Relaxed structures from a DFT study of these cases:
- bis(cyclopentadienyl)dihydridomolybdenum adsorbed on a full inhibitor layer of bis(dimethylamino)dimethylsilane (bound by SiMe2(NMe2)2 + H* → SiC4H12N* + C2H7N; 2.1 per nm²) on amorphous SiO2 with 4.1 OH per nm²
- the reaction O-H* + MoCp2H2 → O-MoH(C5H5)2* + H2 (MoCp2H2 = bis(cyclopentadienyl)dihydridomolybdenum) at a full inhibitor layer of bis(dimethylamino)dimethylsilane (bound by SiMe2(NMe2)2 + H* → SiC4H12N* + C2H7N; 2.1 per nm²) on amorphous SiO2 with 4.1 OH per nm²
- the reaction O-[C4H12NSi]* + MoCp2H2 → O-MoH(C5H5)2* + [C4H12NSi]H (MoCp2H2 = bis(cyclopentadienyl)dihydridomolybdenum) at a full inhibitor layer of bis(dimethylamino)dimethylsilane (bound by SiMe2(NMe2)2 + H* → SiC4H12N* + C2H7N; 2.1 per nm²) on amorphous SiO2 with 4.1 OH per nm²
- bis(cyclopentadienyl)dihydridomolybdenum adsorbed on a full inhibitor layer of bis(dimethylamino)dimethylsilane (bound by SiMe2(NMe2)2 + H* → SiC4H12N* + C2H7N; 2.1 per nm²), less one molecule per cell, on amorphous SiO2 with 4.1 OH per nm²
- the reaction O-H* + MoCp2H2 → O-MoH(C5H5)2* + H2 (MoCp2H2 = bis(cyclopentadienyl)dihydridomolybdenum) at a full inhibitor layer of bis(dimethylamino)dimethylsilane (bound by SiMe2(NMe2)2 + H* → SiC4H12N* + C2H7N; 2.1 per nm²), less one molecule per cell, on amorphous SiO2 with 4.1 OH per nm²
- the reaction O-[C4H12NSi]* + MoCp2H2 → O-MoH(C5H5)2* + [C4H12NSi]H (MoCp2H2 = bis(cyclopentadienyl)dihydridomolybdenum) at a full inhibitor layer of bis(dimethylamino)dimethylsilane (bound by SiMe2(NMe2)2 + H* → SiC4H12N* + C2H7N; 2.1 per nm²), less one molecule per cell, on amorphous SiO2 with 4.1 OH per nm²

They can include metastable forms and reference structures, such as a clean host or a free molecule. Learned potentials proposed many of the starting structures, and made any amorphous part.

A slab (C12H45N3O60Si32), relaxed in r2SCAN+rVV10 with the first 34 atoms held:
152
Lattice="12.0481 0 0 -0.1842 12.0409 0 0 0 27.5" pbc="T T F"
H 6.495 8.504 6
H 1.397 2.37 6.221
H 5.891 4.253 6.189
H 11.44 11.547 6.235
O 0.269 11.591 6.618
O 0.771 2.226 6.933
O 8.161 3.645 7.092
H 10.633 4.226 7.212
Si 6.606 3.958 7.436
Si 6.571 8.685 7.449
Si 0.771 0.764 7.654
O 7.192 10.182 7.743
H 2.94 4.14 7.884
Si 9.444 3.98 8.027
O 5.941 2.668 8.148
O 7.549 7.546 8.092
O 5.076 8.57 8.086
O 2.237 0.405 8.21
O 6.488 5.182 8.481
O 9.145 0.083 8.704
O 11.695 0.874 8.784
O 9.067 5.368 8.81
O 3.884 10.753 8.875
O 9.703 2.679 8.951
Si 7.654 6.183 8.968
Si 7.948 10.878 9
Si 3.326 0.06 9.347
Si 10.2 1.178 9.301
Si 4.285 9.267 9.312
O 8.806 9.659 9.647
O 2.968 8.441 9.835
O 6.863 11.426 10.101
O 5.329 9.28 10.562
O 2.308 11.819 10.685
Si 2.999 4.294 9.332
O 2.978 5.89 9.477
O 4.471 1.166 9.662
Si 5.36 2.521 9.665
O 4.372 3.749 9.987
O 1.79 3.586 10.153
O 7.302 6.474 10.511
Si 2.839 7.025 10.586
O 6.535 2.646 10.79
O 10.364 1.11 10.903
Si 9.197 9.488 11.217
O 1.413 6.79 11.333
O 10.674 10.041 11.485
O 11.751 3.267 11.616
O 4.14 7.03 11.573
Si 1.32 3.305 11.682
O 9.015 7.975 11.73
Si 7.104 11.498 11.705
O 9.052 3.172 11.809
Si 4.981 8.394 11.912
O 7.974 0.868 11.993
Si 7.61 2.436 11.99
Si 10.463 2.35 11.953
Si 7.678 7.082 11.95
Si 2.029 0.294 12.141
O 8.167 10.36 12.112
O 2.007 1.925 12.218
O 0.336 11.84 12.355
O 6.412 7.952 12.522
O 1.763 4.56 12.647
O 5.873 11.352 12.745
Si 1.209 6.09 12.794
Si 11.457 10.605 12.779
O 3.995 9.244 12.863
O 7.999 5.923 13.004
O 0.333 9.352 13.224
O 2.792 11.619 13.247
O 10.737 1.775 13.43
O 11.77 6.028 13.449
O 7.051 2.722 13.487
H 4.836 5.793 13.585
O 1.972 7.164 13.767
Si 3.383 10.28 13.948
O 10.425 11.194 13.906
H 5.169 4.145 14.102
Si 1.171 8.492 14.312
C 4.784 5.111 14.435
H 7.962 10.295 14.418
Si 5.956 11.293 14.399
Si 10.27 0.657 14.497
Si 8.522 5.797 14.534
O 8.688 0.891 14.708
O 9.201 4.35 14.744
H 3.726 4.995 14.681
Si 7.368 1.827 14.834
H 2.362 2.611 14.829
O 9.697 6.898 14.803
Si 11.27 6.546 14.929
O 2.29 9.507 14.875
O 7.137 10.323 14.911
O 4.574 10.677 14.946
O 6.163 0.76 14.984
H 0.612 2.655 15.085
O 0.055 7.908 15.326
H 8.771 3.802 15.428
O 7.303 6.084 15.545
C 1.567 2.42 15.558
H 5.058 8.148 15.783
H 3.705 0.914 15.852
O 10.977 0.868 15.916
Si 5.72 5.791 15.876
N 1.61 1.023 15.979
O 7.52 2.773 16.121
O 11.598 5.504 16.114
H 11.687 10.132 16.158
H 1.704 3.121 16.4
H 4.241 3.326 16.353
H 6.829 3.466 16.452
C 4.991 7.357 16.535
C 2.902 0.693 16.56
Si 0.228 0.434 16.834
H 3.937 7.23 16.793
H 2.777 11.671 16.799
H 10.264 3.382 16.863
C 0.047 10.632 17.035
N 5.809 4.517 17.099
H 1.034 10.213 17.236
C 4.653 3.646 17.308
H 5.522 7.714 17.42
H 3.108 1.263 17.483
Si 11.626 5.814 17.743
H 9.443 6.998 17.744
H 10.771 8.15 17.651
H 1.613 7.184 17.773
H 4.965 2.751 17.856
C 10.007 3.644 17.887
H 3.86 4.136 17.888
H 9.072 4.224 17.877
H 2.001 5.46 17.932
H 11.448 10.376 17.879
C 10.45 7.215 18.113
H 7.223 5.61 18.215
C 1.313 6.247 18.251
H 9.806 2.716 18.426
C 6.393 4.921 18.381
C 0.105 1.201 18.52
H 0.154 2.292 18.488
N 11.114 4.357 18.51
H 6.777 4.044 18.91
H 11.236 0.906 19.035
H 5.653 5.414 19.023
H 0.944 0.836 19.121
H 10.382 7.383 19.192
H 1.421 6.378 19.329
C 11.008 4.376 19.958
H 10.063 4.818 20.313
H 11.065 3.355 20.353
H 11.829 4.945 20.4

A slab (C22H57MoN3O60Si32), relaxed in r2SCAN+rVV10 with the first 34 atoms held:
175
Lattice="12.0481 0 0 -0.1842 12.0409 0 0 0 30" pbc="T T F"
H 6.495 8.504 6
H 1.397 2.37 6.221
H 5.891 4.253 6.189
H 11.44 11.547 6.235
O 0.269 11.591 6.618
O 0.771 2.226 6.933
O 8.161 3.645 7.092
H 10.633 4.226 7.212
Si 6.606 3.958 7.436
Si 6.571 8.685 7.449
Si 0.771 0.764 7.654
O 7.192 10.182 7.744
H 2.94 4.14 7.884
Si 9.444 3.98 8.027
O 5.941 2.668 8.148
O 7.549 7.546 8.092
O 5.076 8.57 8.086
O 2.237 0.405 8.21
O 6.488 5.182 8.481
O 9.145 0.083 8.704
O 11.695 0.874 8.784
O 9.067 5.368 8.81
O 3.884 10.753 8.875
O 9.703 2.679 8.951
Si 7.654 6.183 8.968
Si 7.948 10.878 9.001
Si 3.326 0.06 9.346
Si 10.2 1.178 9.301
Si 4.285 9.267 9.312
O 8.806 9.659 9.647
O 2.968 8.441 9.835
O 6.863 11.426 10.101
O 5.329 9.28 10.562
O 2.308 11.819 10.685
Si 2.986 4.31 9.328
O 2.969 5.901 9.498
O 4.469 1.168 9.664
Si 5.348 2.529 9.661
O 4.349 3.749 9.983
O 1.758 3.617 10.13
O 7.303 6.481 10.509
Si 2.83 7.039 10.605
O 6.516 2.688 10.786
O 10.342 1.098 10.903
Si 9.234 9.49 11.201
O 1.395 6.828 11.349
O 10.722 10.031 11.432
O 11.733 3.27 11.596
O 4.128 7.046 11.597
Si 1.298 3.335 11.657
O 9.034 7.98 11.721
Si 7.125 11.467 11.735
O 9.048 3.183 11.752
Si 10.446 2.355 11.929
Si 7.694 7.092 11.943
Si 4.987 8.408 11.921
O 7.903 0.887 11.994
Si 7.603 2.462 11.965
Si 2.007 0.338 12.113
O 8.26 10.398 12.094
O 2.018 1.969 12.183
O 0.3 11.924 12.288
O 6.42 7.947 12.523
O 1.714 4.593 12.631
Si 11.482 10.646 12.714
Si 1.165 6.121 12.803
O 3.992 9.269 12.857
O 6.007 11.193 12.877
O 8.04 5.915 12.976
O 0.427 9.431 13.119
O 2.742 11.65 13.224
H 4.934 5.484 13.317
O 10.693 1.795 13.414
O 7.123 2.803 13.477
O 11.731 6.064 13.482
O 1.93 7.182 13.792
Si 3.366 10.324 13.914
O 10.474 11.203 13.879
H 5.224 3.874 13.962
C 4.828 4.857 14.207
Si 1.159 8.556 14.263
H 3.755 4.765 14.395
Si 10.241 0.647 14.454
H 2.105 2.919 14.506
Si 8.495 5.81 14.527
Si 5.981 11.288 14.55
O 8.661 0.869 14.679
Si 7.367 1.837 14.786
O 9.215 4.406 14.847
O 9.649 6.928 14.831
O 6.092 0.86 14.865
Si 11.238 6.649 14.943
O 2.287 9.537 14.857
O 4.491 10.773 14.936
H 0.398 2.941 14.972
O -0.043 8.071 15.231
C 1.408 2.719 15.322
H 3.591 1.281 15.351
O 7.194 6.115 15.442
O 7.013 10.516 15.444
H 8.741 3.8 15.451
H 4.749 7.982 15.544
H 9.303 9.52 15.603
N 1.526 1.323 15.723
Si 5.621 5.674 15.66
O 10.931 0.892 15.887
C 2.876 0.996 16.129
O 7.545 2.75 16.109
H 1.647 3.42 16.135
H 3.517 6.827 16.056
H 4.351 3.171 16.206
O 11.666 5.713 16.187
C 4.568 7.109 16.175
H -0.057 10.253 16.273
H 2.796 11.967 16.283
H 6.859 3.455 16.413
Si 0.289 0.646 16.705
C 9.17 9.497 16.672
H 5.176 0.229 16.832
N 5.769 4.501 16.977
H 8.462 7.42 16.988
H 6.475 8.684 16.959
C 0.404 10.889 17.027
H 3.171 1.498 17.065
H 1.46 10.631 17.084
C 4.681 3.549 17.17
H 4.738 7.415 17.208
H 4.151 9.745 17.168
H 10.265 3.779 17.295
H 9.657 11.588 17.276
C 8.671 8.393 17.393
C 9.303 10.61 17.541
Mo 7.087 10.103 17.552
H 3.821 3.987 17.689
H 0.971 8.149 17.731
C 5.234 11.629 17.661
H 5.034 2.697 17.762
H 2.226 5.531 17.841
Si 11.867 5.984 17.811
C 4.818 10.278 17.823
H 8.781 1.567 17.942
H 11.306 8.402 18.041
H -0.049 10.621 17.983
H 1.367 4.012 18.113
H 8.778 4.188 18.145
H 7.017 5.78 18.093
C 9.868 4.15 18.241
H 11.966 2.534 18.304
C 1.362 5.078 18.335
C 6.221 5.05 18.254
C 0.106 7.757 18.269
C 0.15 1.475 18.369
H 9.09 1.434 18.605
N 10.41 5.456 18.558
C 8.48 8.797 18.746
C 6.105 11.974 18.696
H 6.796 0.878 18.81
H 5.401 5.542 18.796
C 8.896 10.166 18.841
H 1.103 1.367 18.899
H 6.61 4.249 18.891
H 11.43 1 18.985
H 10.101 3.417 19.025
C 5.432 9.77 19.016
H 0.325 7.838 19.337
H 1.504 5.196 19.414
H 5.247 8.812 19.473
C 6.239 10.826 19.539
H 8.135 8.17 19.552
H 8.936 10.759 19.74
C 10.023 5.889 19.882
H 8.93 5.879 19.979
H 10.363 6.907 20.075
H 6.81 10.779 20.452
H 10.42 5.232 20.674

A slab (C22H55MoN3O60Si32), relaxed in r2SCAN+rVV10 with the first 34 atoms held:
173
Lattice="12.0481 0 0 -0.1842 12.0409 0 0 0 30" pbc="T T F"
H 6.495 8.504 6
H 1.397 2.37 6.221
H 5.891 4.253 6.189
H 11.44 11.547 6.235
O 0.269 11.591 6.618
O 0.771 2.226 6.933
O 8.161 3.645 7.092
H 10.633 4.226 7.212
Si 6.606 3.958 7.436
Si 6.571 8.685 7.449
Si 0.771 0.764 7.654
O 7.192 10.182 7.744
H 2.94 4.14 7.884
Si 9.444 3.98 8.027
O 5.941 2.668 8.148
O 7.549 7.546 8.092
O 5.076 8.57 8.086
O 2.237 0.405 8.21
O 6.488 5.182 8.481
O 9.145 0.083 8.704
O 11.695 0.874 8.784
O 9.067 5.368 8.81
O 3.884 10.753 8.875
O 9.703 2.679 8.951
Si 7.654 6.183 8.968
Si 7.948 10.878 9.001
Si 3.326 0.06 9.346
Si 10.2 1.178 9.301
Si 4.285 9.267 9.312
O 8.806 9.659 9.647
O 2.968 8.441 9.835
O 6.863 11.426 10.101
O 5.329 9.28 10.562
O 2.308 11.819 10.685
Si 2.992 4.316 9.33
O 2.992 5.907 9.504
O 4.47 1.168 9.668
Si 5.349 2.53 9.656
O 4.353 3.749 9.984
O 1.771 3.628 10.144
O 7.289 6.503 10.497
Si 2.84 7.041 10.613
O 6.533 2.711 10.755
O 10.342 1.085 10.902
Si 9.241 9.502 11.199
O 1.409 6.81 11.355
O 10.735 10.024 11.432
O 11.743 3.261 11.581
O 4.128 7.065 11.617
O 9.07 3.179 11.727
Si 1.306 3.33 11.667
O 9.037 7.993 11.717
Si 7.121 11.475 11.739
Si 10.46 2.346 11.924
Si 7.612 2.49 11.937
Si 7.702 7.099 11.927
Si 4.998 8.421 11.936
O 7.868 0.907 11.993
Si 2.01 0.325 12.116
O 8.276 10.423 12.089
O 2.016 1.956 12.189
O 0.307 11.904 12.313
O 6.433 7.948 12.53
O 1.709 4.576 12.661
Si 11.476 10.631 12.731
Si 1.168 6.111 12.811
O 8.078 5.892 12.908
O 4.033 9.286 12.902
O 6.017 11.176 12.893
O 0.401 9.411 13.166
O 2.728 11.642 13.247
H 4.87 5.285 13.315
O 10.727 1.781 13.403
O 7.134 2.883 13.434
O 11.724 6.072 13.463
O 1.931 7.169 13.804
O 10.454 11.194 13.878
Si 3.376 10.331 13.956
H 5.035 3.701 14.064
C 4.731 4.731 14.247
Si 1.154 8.533 14.296
Si 10.231 0.647 14.441
Si 8.534 5.724 14.448
H 3.66 4.741 14.463
O 8.656 0.916 14.622
Si 5.961 11.362 14.559
Si 7.368 1.894 14.724
O 9.299 4.326 14.691
O 6.061 0.951 14.752
O 9.633 6.877 14.827
H 2.422 1.928 14.85
H 0.725 2.455 14.883
Si 11.228 6.611 14.942
O 2.295 9.515 14.87
O 4.476 10.845 14.986
O 7.208 5.92 15.348
O -0.036 8.02 15.27
H 8.884 3.757 15.365
H 4.879 7.911 15.366
C 1.634 2.367 15.478
O 7.028 10.699 15.506
Si 5.625 5.573 15.625
H 1.951 3.386 15.739
H 9.352 9.525 15.746
O 10.939 0.88 15.861
O 7.561 2.763 16.069
O 11.627 5.623 16.147
C 4.729 7.12 16.105
H 3.654 6.923 16.153
H 4.37 3.048 16.352
H 6.876 3.451 16.402
H 7.536 7.71 16.42
H 11.746 10.215 16.443
H 1.358 10.744 16.635
N 1.388 1.559 16.652
H 5.539 0.706 16.76
H 3.367 0.854 16.774
C 9.039 9.307 16.755
Si 0.019 0.602 17.01
N 5.779 4.469 16.991
C 0.352 10.848 17.044
H 5.051 7.524 17.066
C 8.03 8.371 17.105
H 10.24 3.548 17.176
H 5.845 9.389 17.176
C 4.711 3.522 17.273
C 2.562 1.219 17.424
H 8.777 4.484 17.476
H 2.174 5.108 17.536
Mo 7.094 10.377 17.626
C 5.857 0.229 17.669
H 1.197 3.655 17.817
H 3.856 3.996 17.762
Si 11.873 5.719 17.785
H 0.989 7.882 17.811
H 5.086 2.738 17.938
C 9.675 4.073 17.947
C 9.418 10.008 17.903
H 2.939 2.063 18.01
H 7.055 5.793 18.008
H 4.09 10.742 17.952
H 10.13 10.808 17.963
H 2.337 0.421 18.138
H 7.734 1.328 18.115
C 1.337 4.699 18.108
H 0.361 10.424 18.051
C 6.27 5.07 18.228
H 11.335 8.113 18.198
C 5.014 11.185 18.285
C 7.051 0.53 18.359
C 0.145 7.458 18.359
C 7.798 8.463 18.517
N 10.474 5.11 18.564
C 11.358 1.091 18.673
H 9.349 3.331 18.689
H 10.311 0.794 18.779
H 11.413 2.17 18.819
H 5.465 5.579 18.777
H 6.691 4.298 18.881
C 8.661 9.487 19.002
H 7.15 7.834 19.105
H 1.604 4.729 19.168
H 0.4 7.478 19.422
C 5.798 10.777 19.406
H 11.922 0.618 19.482
H 8.874 6.137 19.491
C 6.94 11.647 19.455
C 9.85 5.693 19.728
H 8.773 9.779 20.032
H 5.536 10.013 20.12
H 10.471 6.482 20.151
H 7.692 11.661 20.226
H 9.686 4.936 20.508

A slab (C12H45N3O60Si32), relaxed in r2SCAN+rVV10 with the first 34 atoms held:
152
Lattice="12.0481 0 0 -0.1842 12.0409 0 0 0 27.5" pbc="T T F"
H 6.495 8.504 6
H 1.397 2.37 6.221
H 5.891 4.253 6.189
H 11.44 11.547 6.235
O 0.269 11.591 6.618
O 0.771 2.226 6.933
O 8.161 3.645 7.092
H 10.633 4.226 7.212
Si 6.606 3.958 7.436
Si 6.571 8.685 7.449
Si 0.771 0.764 7.654
O 7.192 10.182 7.743
H 2.94 4.14 7.884
Si 9.444 3.98 8.027
O 5.941 2.668 8.148
O 7.549 7.546 8.092
O 5.076 8.57 8.086
O 2.237 0.405 8.21
O 6.488 5.182 8.481
O 9.145 0.083 8.704
O 11.695 0.874 8.784
O 9.067 5.368 8.81
O 3.884 10.753 8.875
O 9.703 2.679 8.951
Si 7.654 6.183 8.968
Si 7.948 10.878 9
Si 3.326 0.06 9.347
Si 10.2 1.178 9.301
Si 4.285 9.267 9.312
O 8.806 9.659 9.647
O 2.968 8.441 9.835
O 6.863 11.426 10.101
O 5.329 9.28 10.562
O 2.308 11.819 10.685
Si 3.012 4.303 9.333
O 2.988 5.896 9.487
O 4.473 1.167 9.663
Si 5.364 2.52 9.664
O 4.386 3.754 9.988
O 1.805 3.592 10.149
O 7.317 6.467 10.52
Si 2.834 7.03 10.598
O 6.56 2.645 10.771
O 10.351 1.084 10.9
Si 9.196 9.493 11.222
O 1.403 6.795 11.338
O 10.666 10.052 11.505
O 11.759 3.255 11.569
O 4.129 7.039 11.592
Si 1.331 3.313 11.675
O 9.015 7.979 11.737
Si 7.096 11.498 11.704
O 9.082 3.165 11.842
Si 10.5 2.32 11.933
Si 4.969 8.406 11.919
O 7.971 0.868 12.008
Si 7.611 2.433 11.987
Si 7.668 7.099 11.959
Si 2.024 0.296 12.141
O 8.159 10.362 12.11
O 2.01 1.929 12.206
O 0.325 11.855 12.348
O 6.409 7.979 12.513
O 1.738 4.571 12.647
O 5.856 11.361 12.726
Si 1.19 6.104 12.806
Si 11.44 10.632 12.801
O 3.992 9.263 12.869
O 7.956 5.968 13.051
O 0.309 9.385 13.269
O 2.776 11.621 13.252
O 10.771 1.798 13.422
O 7.074 2.785 13.469
O 11.752 6.043 13.471
H 9.339 3.915 13.583
H 4.88 5.445 13.835
O 1.952 7.185 13.769
O 10.402 11.244 13.913
Si 3.384 10.294 13.964
Si 1.156 8.507 14.339
H 7.985 10.368 14.375
Si 5.96 11.333 14.384
Si 10.286 0.713 14.523
O 9.322 4.267 14.483
Si 8.556 5.702 14.535
O 8.716 1.007 14.744
H 2.389 2.646 14.719
Si 7.363 1.907 14.841
H 4.927 3.953 14.77
C 4.723 5.023 14.832
O 6.187 0.803 14.935
O 9.682 6.822 14.913
O 2.296 9.511 14.887
O 7.168 10.389 14.882
O 4.58 10.721 14.943
Si 11.277 6.529 14.979
H 5.802 8.122 15.043
H 0.654 2.737 15.064
H 3.666 5.154 15.081
O 0.042 7.909 15.347
C 1.63 2.509 15.495
O 7.408 5.645 15.65
H 3.771 1.05 15.843
O 11.04 0.924 15.908
N 1.677 1.141 15.995
C 5.537 7.728 16.025
H 7.534 3.735 16.119
O 11.645 5.468 16.13
Si 5.794 5.897 16.071
O 7.248 2.812 16.154
H 4.49 7.975 16.217
H 11.859 10.233 16.183
H 1.831 3.253 16.282
C 2.982 0.856 16.575
H 9.859 3.764 16.737
H 6.148 8.273 16.746
Si 0.296 0.55 16.849
H 2.876 11.85 16.871
H 4.471 3.558 17.045
C 0.161 10.752 17.074
H 1.149 10.366 17.326
H 3.195 1.481 17.459
N 5.53 5.272 17.636
H 2.142 6.141 17.683
C 9.69 3.8 17.812
Si 11.767 5.662 17.778
H 10.172 7.573 17.812
C 4.934 3.984 17.933
H 11.528 10.479 17.885
H 8.746 4.335 18.008
H 11.831 8.142 17.997
H 1.849 4.462 18.147
H 9.555 2.769 18.158
H 5.68 3.265 18.295
C 1.5 5.487 18.281
C 11.138 7.347 18.271
H -0.013 2.449 18.417
C 0.08 1.363 18.501
N 10.821 4.412 18.477
H 6.576 6.849 18.555
H 4.161 4.093 18.704
C 6.107 5.898 18.809
H 11.241 0.984 19.016
H 0.945 1.138 19.133
H 6.872 5.259 19.271
H 1.651 5.757 19.329
H 11 7.379 19.356
H 5.338 6.093 19.568
C 10.712 4.368 19.921
H 10.664 3.33 20.271
H 9.812 4.886 20.288
H 11.581 4.833 20.393

A slab (C22H57MoN3O60Si32), relaxed in r2SCAN+rVV10 with the first 34 atoms held:
175
Lattice="12.0481 0 0 -0.1842 12.0409 0 0 0 30" pbc="T T F"
H 6.495 8.504 6
H 1.397 2.37 6.221
H 5.891 4.253 6.189
H 11.44 11.547 6.236
O 0.269 11.591 6.618
O 0.771 2.226 6.933
O 8.161 3.645 7.092
H 10.633 4.226 7.212
Si 6.606 3.958 7.436
Si 6.571 8.685 7.449
Si 0.771 0.764 7.654
O 7.192 10.182 7.744
H 2.94 4.14 7.884
Si 9.444 3.98 8.027
O 5.941 2.668 8.148
O 7.549 7.546 8.092
O 5.076 8.57 8.086
O 2.237 0.405 8.21
O 6.488 5.182 8.481
O 9.145 0.083 8.704
O 11.695 0.874 8.784
O 9.067 5.368 8.81
O 3.884 10.753 8.875
O 9.703 2.679 8.951
Si 7.654 6.183 8.968
Si 7.948 10.878 9.001
Si 3.326 0.06 9.346
Si 10.2 1.178 9.301
Si 4.285 9.267 9.312
O 8.806 9.659 9.647
O 2.968 8.441 9.835
O 6.863 11.426 10.101
O 5.329 9.28 10.562
O 2.308 11.819 10.685
Si 3.008 4.298 9.338
O 2.997 5.894 9.482
O 4.478 1.164 9.666
Si 5.37 2.52 9.665
O 4.381 3.746 9.991
O 1.801 3.606 10.174
O 7.33 6.456 10.528
Si 2.841 7.027 10.592
O 6.579 2.666 10.757
O 10.348 1.076 10.904
Si 9.2 9.487 11.214
O 1.411 6.799 11.329
O 10.688 10.022 11.439
O 11.763 3.217 11.615
O 4.131 7.037 11.592
Si 1.329 3.313 11.701
O 9.016 7.979 11.75
Si 7.099 11.5 11.699
O 9.106 3.14 11.904
Si 4.969 8.405 11.915
O 7.96 0.873 11.986
Si 10.515 2.266 11.994
Si 7.616 2.438 11.986
Si 7.672 7.094 11.969
Si 2.019 0.305 12.135
O 8.163 10.361 12.104
O 2.032 1.937 12.229
O 0.314 11.877 12.315
O 6.41 7.979 12.508
O 1.715 4.582 12.671
Si 11.44 10.631 12.735
O 5.85 11.369 12.715
Si 1.176 6.12 12.794
O 3.991 9.266 12.865
O 7.953 5.981 13.089
O 0.365 9.415 13.191
O 2.749 11.622 13.262
O 11.717 6.115 13.412
O 10.803 1.732 13.478
O 7.033 2.792 13.452
H 9.367 3.886 13.648
O 1.934 7.188 13.779
O 10.345 11.184 13.801
Si 3.379 10.296 13.957
H 5.056 4.947 14.218
Si 1.15 8.538 14.302
H 7.937 10.348 14.258
Si 5.947 11.351 14.369
O 9.324 4.265 14.538
Si 10.26 0.616 14.556
O 8.675 0.992 14.635
Si 8.571 5.705 14.564
Si 7.351 1.898 14.808
H 5.589 7.968 14.784
O 7.172 10.41 14.842
O 6.159 0.811 14.943
Si 11.293 6.585 14.94
O 9.693 6.828 14.94
O 2.292 9.518 14.89
O 4.573 10.729 14.937
C 4.762 4.94 15.273
H 3.738 5.318 15.326
O -0.009 8.004 15.294
H 4.767 3.9 15.602
O 7.453 5.655 15.713
H 10.27 9.906 15.785
C 5.58 7.817 15.863
O 10.949 0.581 15.964
H 7.577 3.737 16.03
O 11.774 5.528 16.042
O 7.277 2.821 16.123
H 2.703 11.875 16.122
H 2.116 1.416 16.227
Si 5.903 6.042 16.239
H 4.604 8.128 16.24
H 6.332 8.493 16.27
C 2.285 0.481 16.77
H 1.308 0.022 16.93
H 2.518 4.274 16.865
C 10.149 9.972 16.853
H 1.168 3.148 16.986
H 2.268 7.14 16.977
H 7.947 10.014 17.043
H 10.909 2.868 17.078
H 4.933 0.92 17.232
H 8.739 0.297 17.252
H 3.986 2.408 17.291
C 1.641 4.008 17.46
Si 0.5 5.465 17.507
H 9.818 6.255 17.543
C 8.913 10.045 17.52
H 3.149 9.628 17.555
H 0.215 10.018 17.581
C 4.197 1.479 17.828
H 5.736 3.712 17.792
C 1.535 6.992 17.777
C 11.21 10.097 17.791
Mo 10.256 0.036 17.904
N 5.795 5.805 17.929
H 0.933 7.897 17.865
N 2.953 0.751 18.039
C 10.694 2.351 17.998
H 8.486 2.524 18.071
H 4.686 10.2 18.194
H 2.002 3.693 18.44
H 5.952 7.842 18.427
C 9.397 2.144 18.503
C 5.829 4.494 18.542
C 3.651 9.967 18.465
C 10.021 5.948 18.569
H 0.662 1.623 18.666
N 11.301 5.281 18.676
H 2.1 6.871 18.707
C 11.637 1.636 18.785
H 4.652 1.745 18.784
H 9.212 5.271 18.877
C 6.027 6.861 18.894
C 9.172 10.237 18.905
H 6.774 4.326 19.082
C 10.594 10.251 19.077
H 9.962 6.845 19.206
H 3.664 9.132 19.169
Si 2.809 11.481 19.17
H 5.011 4.378 19.266
H 7.019 6.777 19.363
H 1.391 11.138 19.479
C 9.497 1.278 19.634
H 5.279 6.816 19.696
H 8.428 10.306 19.682
C 10.886 0.982 19.819
C 11.584 4.846 20.026
H 11.119 10.302 20.016
H 0.494 4.328 20.076
H 8.678 0.966 20.262
H 10.815 4.142 20.372
H 4.925 0.119 20.58
H 11.309 0.414 20.63
H 11.612 5.687 20.736
C 3.668 12.025 20.736
H 3.444 0.923 21.115
H 3.544 11.266 21.513
